Relaxed structures from a DFT study of the reaction BCl3 → BCl2* + Cl* (dissociative adsorption) on bare W(110)

They can include metastable forms and reference structures, such as a clean host or a free molecule. Learned potentials proposed many of the starting structures, and made any amorphous part.

A slab (BCl3W64), relaxed in r2SCAN+rVV10 with the first 32 atoms held:
68
Lattice="10.9511 0 0 -3.6504 10.3248 0 0 0 22.5" pbc="T T F"
W 0.913 1.291 6
W 3.65 1.291 6
W 6.388 1.291 6
W 9.126 1.291 6
W 0 3.872 6
W 2.738 3.872 6
W 5.475 3.872 6
W 8.213 3.872 6
W -0.913 6.453 6
W 1.825 6.453 6
W 4.563 6.453 6
W 7.301 6.453 6
W -1.825 9.034 6
W 0.913 9.034 6
W 3.65 9.034 6
W 6.388 9.034 6
W 0 0 8.235
W 2.738 0 8.235
W 5.476 0 8.235
W 8.213 0 8.235
W -0.913 2.581 8.235
W 1.825 2.581 8.235
W 4.563 2.581 8.235
W 7.301 2.581 8.235
W -1.825 5.162 8.235
W 0.913 5.162 8.235
W 3.65 5.162 8.235
W 6.388 5.162 8.235
W -2.738 7.744 8.235
W 0 7.744 8.235
W 2.738 7.744 8.235
W 5.475 7.744 8.235
W 0.913 1.292 10.47
W 3.662 1.282 10.483
W 6.376 1.299 10.494
W 9.116 1.296 10.482
W 0.004 3.87 10.472
W 2.746 3.866 10.473
W 5.488 3.864 10.483
W 8.218 3.872 10.473
W 1.828 6.45 10.473
W -0.912 6.453 10.483
W 4.562 6.453 10.47
W 7.299 6.455 10.479
W -1.828 9.036 10.479
W 0.914 9.03 10.473
W 3.642 9.042 10.482
W 6.387 9.035 10.472
W -0.894 2.587 12.622
W 1.813 2.575 12.62
W -1.813 5.168 12.627
W 0.921 5.156 12.637
W 3.652 5.177 12.62
W 6.392 5.196 12.614
W -2.738 7.743 12.647
W -0.001 7.731 12.627
W 2.738 7.724 12.622
W 5.478 7.748 12.64
W -0.943 10.31 12.614
W 4.595 10.303 12.611
W 7.298 10.321 12.64
W 4.568 2.578 12.702
W 7.327 2.604 12.732
W 1.813 10.293 12.733
B 5.733 1.754 14.604
Cl 7.34 2.48 15.274
Cl 4.293 2.772 15.276
Cl 1.934 10.322 15.274

A slab (BCl3W64), relaxed in r2SCAN+rVV10 with the first 32 atoms held:
68
Lattice="10.9511 0 0 -3.6504 10.3248 0 0 0 22.5" pbc="T T F"
W 0.913 1.291 6
W 3.65 1.291 6
W 6.388 1.291 6
W 9.126 1.291 6
W 0 3.872 6
W 2.738 3.872 6
W 5.476 3.872 6
W 8.213 3.872 6
W -0.913 6.453 6
W 1.825 6.453 6
W 4.563 6.453 6
W 7.301 6.453 6
W -1.825 9.034 6
W 0.913 9.034 6
W 3.65 9.034 6
W 6.388 9.034 6
W 0 0 8.235
W 2.738 0 8.235
W 5.476 0 8.235
W 8.213 0 8.235
W -0.913 2.581 8.235
W 1.825 2.581 8.235
W 4.563 2.581 8.235
W 7.301 2.581 8.235
W -1.825 5.162 8.235
W 0.913 5.162 8.235
W 3.65 5.162 8.235
W 6.388 5.162 8.235
W -2.738 7.744 8.235
W 0 7.744 8.235
W 2.738 7.744 8.235
W 5.476 7.744 8.235
W 0.908 1.292 10.472
W 3.646 1.29 10.473
W 6.376 1.298 10.482
W 9.117 1.296 10.473
W 0 3.87 10.47
W 2.748 3.866 10.482
W 5.488 3.863 10.493
W 8.202 3.88 10.482
W 4.572 6.445 10.482
W -0.91 6.452 10.478
W 1.826 6.452 10.472
W 7.3 6.457 10.473
W -1.825 9.035 10.483
W 0.915 9.032 10.479
W 3.652 9.035 10.47
W 6.385 9.037 10.473
W 10.942 0.006 12.637
W -0.9 2.588 12.62
W 1.807 2.575 12.621
W -1.794 5.177 12.614
W 0.916 5.166 12.64
W 3.619 5.185 12.611
W 0.001 7.743 12.647
W 2.735 7.74 12.64
W -2.737 7.755 12.627
W 5.475 7.764 12.622
W -0.924 10.319 12.627
W 1.821 10.291 12.615
W 4.561 10.311 12.621
W 4.537 2.559 12.733
W 7.295 2.586 12.702
W 6.401 5.194 12.733
B 6.133 3.407 14.604
Cl 7.574 2.389 15.272
Cl 4.525 2.679 15.272
Cl 6.282 5.164 15.273

A slab (BCl3W64), relaxed in r2SCAN+rVV10 with the first 32 atoms held:
68
Lattice="10.9511 0 0 -3.6504 10.3248 0 0 0 22.5" pbc="T T F"
W 0.913 1.291 6
W 3.65 1.291 6
W 6.388 1.291 6
W 9.126 1.291 6
W 0 3.872 6
W 2.738 3.872 6
W 5.475 3.872 6
W 8.213 3.872 6
W -0.913 6.453 6
W 1.825 6.453 6
W 4.563 6.453 6
W 7.301 6.453 6
W -1.825 9.034 6
W 0.913 9.034 6
W 3.65 9.034 6
W 6.388 9.034 6
W 0 0 8.235
W 2.738 0 8.235
W 5.476 0 8.235
W 8.213 0 8.235
W -0.913 2.581 8.235
W 1.825 2.581 8.235
W 4.563 2.581 8.235
W 7.301 2.581 8.235
W -1.825 5.162 8.235
W 0.913 5.162 8.235
W 3.65 5.162 8.235
W 6.388 5.162 8.235
W -2.738 7.744 8.235
W 0 7.744 8.235
W 2.738 7.744 8.235
W 5.475 7.744 8.235
W 0.914 1.287 10.486
W 3.638 1.266 10.465
W 6.379 1.298 10.494
W 9.114 1.3 10.477
W 0.006 3.87 10.467
W 2.749 3.86 10.5
W 5.479 3.877 10.485
W 8.212 3.871 10.483
W -0.903 6.449 10.473
W 1.836 6.442 10.477
W 4.575 6.451 10.483
W 7.311 6.461 10.461
W -1.828 9.015 10.468
W 0.912 9.028 10.477
W 3.647 9.037 10.473
W 6.384 9.039 10.479
W 8.212 0.018 12.646
W 10.037 2.578 12.636
W -1.783 5.167 12.608
W 0.918 5.159 12.637
W -2.726 7.749 12.616
W 2.749 7.742 12.636
W 0.017 7.76 12.638
W 5.486 7.754 12.633
W 1.879 10.275 12.649
W 7.286 10.321 12.627
W 4.574 2.522 12.694
W 1.755 2.614 12.655
W 7.328 2.564 12.712
W 3.651 5.195 12.717
W 6.397 5.203 12.656
W -0.896 10.293 12.651
B 5.066 4.048 14.226
Cl 3.013 1.611 14.544
Cl 6.847 4.087 14.959
Cl 3.839 4.848 15.368

A slab (BCl3W64), relaxed in r2SCAN+rVV10 with the first 32 atoms held:
68
Lattice="10.9511 0 0 -3.6504 10.3248 0 0 0 22.5" pbc="T T F"
W 0.913 1.291 6
W 3.65 1.291 6
W 6.388 1.291 6
W 9.126 1.291 6
W 0 3.872 6
W 2.738 3.872 6
W 5.475 3.872 6
W 8.213 3.872 6
W -0.913 6.453 6
W 1.825 6.453 6
W 4.563 6.453 6
W 7.301 6.453 6
W -1.825 9.034 6
W 0.913 9.034 6
W 3.65 9.034 6
W 6.388 9.034 6
W 0 0 8.235
W 2.738 0 8.235
W 5.476 0 8.235
W 8.213 0 8.235
W -0.913 2.581 8.235
W 1.825 2.581 8.235
W 4.563 2.581 8.235
W 7.301 2.581 8.235
W -1.825 5.162 8.235
W 0.913 5.162 8.235
W 3.65 5.162 8.235
W 6.388 5.162 8.235
W -2.738 7.744 8.235
W 0 7.744 8.235
W 2.738 7.744 8.235
W 5.475 7.744 8.235
W 0.918 1.282 10.483
W 3.639 1.289 10.483
W 6.379 1.301 10.497
W 9.121 1.294 10.473
W 0.006 3.864 10.472
W 2.745 3.867 10.485
W 5.497 3.888 10.463
W 8.214 3.875 10.485
W -0.91 6.447 10.476
W 1.826 6.451 10.467
W 4.566 6.455 10.481
W 7.303 6.47 10.471
W -1.83 9.026 10.465
W 0.912 9.038 10.485
W 3.642 9.046 10.478
W 6.384 9.038 10.478
W 10.033 2.582 12.63
W -1.812 5.157 12.628
W 0.913 5.164 12.635
W 3.597 5.214 12.628
W -0.005 7.711 12.614
W 2.727 7.748 12.64
W 5.469 7.727 12.644
W 8.21 7.737 12.623
W 4.541 10.32 12.642
W 7.284 10.316 12.632
W 7.359 2.547 12.676
W 1.812 2.586 12.709
W 4.577 2.638 12.679
W 6.377 5.189 12.658
W -0.944 10.315 12.668
W 1.841 10.283 12.69
B 3.298 1.706 14.255
Cl 6.106 3.524 14.571
Cl 4.01 0.049 14.933
Cl 2.146 2.521 15.437

A slab (BCl3W64), relaxed in r2SCAN+rVV10 with the first 32 atoms held:
68
Lattice="10.9511 0 0 -3.6504 10.3248 0 0 0 22.5" pbc="T T F"
W 0.913 1.291 6
W 3.65 1.291 6
W 6.388 1.291 6
W 9.126 1.291 6
W 0 3.872 6
W 2.738 3.872 6
W 5.475 3.872 6
W 8.213 3.872 6
W -0.913 6.453 6
W 1.825 6.453 6
W 4.563 6.453 6
W 7.301 6.453 6
W -1.825 9.034 6
W 0.913 9.034 6
W 3.65 9.034 6
W 6.388 9.034 6
W 0 0 8.235
W 2.738 0 8.235
W 5.476 0 8.235
W 8.213 0 8.235
W -0.913 2.581 8.235
W 1.825 2.581 8.235
W 4.563 2.581 8.235
W 7.301 2.581 8.235
W -1.825 5.162 8.235
W 0.913 5.162 8.235
W 3.65 5.162 8.235
W 6.388 5.162 8.235
W -2.738 7.744 8.235
W 0 7.744 8.235
W 2.738 7.744 8.235
W 5.475 7.744 8.235
W 0.901 1.287 10.461
W 3.65 1.287 10.488
W 6.382 1.295 10.482
W 9.114 1.295 10.485
W 0.008 3.865 10.483
W 2.746 3.866 10.491
W 5.479 3.873 10.488
W 8.216 3.873 10.468
W 1.835 6.448 10.482
W -0.909 6.45 10.484
W 4.563 6.465 10.461
W 7.3 6.459 10.479
W -1.831 9.033 10.479
W 0.912 9.032 10.468
W 3.642 9.044 10.485
W 6.382 9.039 10.473
W 8.214 -0.001 12.638
W 10.935 0.015 12.631
W -0.875 2.598 12.63
W -1.818 5.176 12.632
W 0.869 5.193 12.644
W 6.397 5.201 12.611
W -0.01 7.733 12.632
W 2.735 7.702 12.63
W 5.456 7.754 12.631
W 8.201 7.752 12.643
W -0.946 10.304 12.611
W 4.618 2.542 12.676
W 1.82 2.57 12.677
W 7.337 2.624 12.713
W 3.66 5.172 12.677
W 1.797 10.277 12.713
B 6.099 1.495 14.287
Cl 3.276 3.492 14.575
Cl 5.412 0.096 15.321
Cl 7.19 2.608 15.321

A slab (BCl3W64), relaxed in r2SCAN+rVV10 with the first 32 atoms held:
68
Lattice="10.9511 0 0 -3.6504 10.3248 0 0 0 22.5" pbc="T T F"
W 0.913 1.291 6
W 3.65 1.291 6
W 6.388 1.291 6
W 9.126 1.291 6
W 0 3.872 6
W 2.738 3.872 6
W 5.476 3.872 6
W 8.213 3.872 6
W -0.913 6.453 6
W 1.825 6.453 6
W 4.563 6.453 6
W 7.301 6.453 6
W -1.825 9.034 6
W 0.913 9.034 6
W 3.65 9.034 6
W 6.388 9.034 6
W 0 0 8.235
W 2.738 0 8.235
W 5.476 0 8.235
W 8.213 0 8.235
W -0.913 2.581 8.235
W 1.825 2.581 8.235
W 4.563 2.581 8.235
W 7.301 2.581 8.235
W -1.825 5.162 8.235
W 0.913 5.162 8.235
W 3.65 5.162 8.235
W 6.388 5.162 8.235
W -2.738 7.744 8.235
W 0 7.744 8.235
W 2.738 7.744 8.235
W 5.476 7.744 8.235
W -0.921 6.423 10.44
W 0.913 1.28 10.47
W 3.656 1.292 10.493
W 6.391 1.302 10.461
W 9.131 1.289 10.473
W 0.005 3.861 10.478
W 2.737 3.871 10.492
W 5.467 3.881 10.486
W 8.207 3.863 10.472
W 1.821 6.455 10.49
W 4.551 6.471 10.475
W 7.299 6.454 10.48
W -1.821 9.028 10.484
W 0.912 9.043 10.482
W 3.642 9.035 10.487
W 6.388 9.034 10.47
W 0.002 0.001 12.627
W 8.25 0.017 12.61
W -0.897 2.595 12.64
W 7.306 2.592 12.625
W -1.823 5.164 12.624
W 0.864 5.187 12.645
W 6.402 5.167 12.633
W -0.042 7.689 12.644
W 5.471 7.75 12.635
W 8.186 7.751 12.635
W 2.731 0.009 12.702
W 5.476 0.04 12.673
W 1.798 2.588 12.665
W 4.629 2.554 12.661
W 3.631 5.21 12.679
W 2.768 7.717 12.707
B 0.367 9.118 14.257
Cl 3.31 3.471 14.546
Cl 2.181 9.142 14.909
Cl -0.759 10.093 15.369
